Relaxed crystal structures

Ag2CdGeSe4 (I-42m), relaxed in r2SCAN:
{"group": "I-42m", "cell": {"a": 5.893, "c": 12.184}, "sites": [["Ag", "4d", 0, 0.5, 0.25], ["Cd", "2a", 0, 0, 0], ["Ge", "2b", 0, 0, 0.5], ["Se", "8i", 0.2282, 0.2282, 0.3817]]}
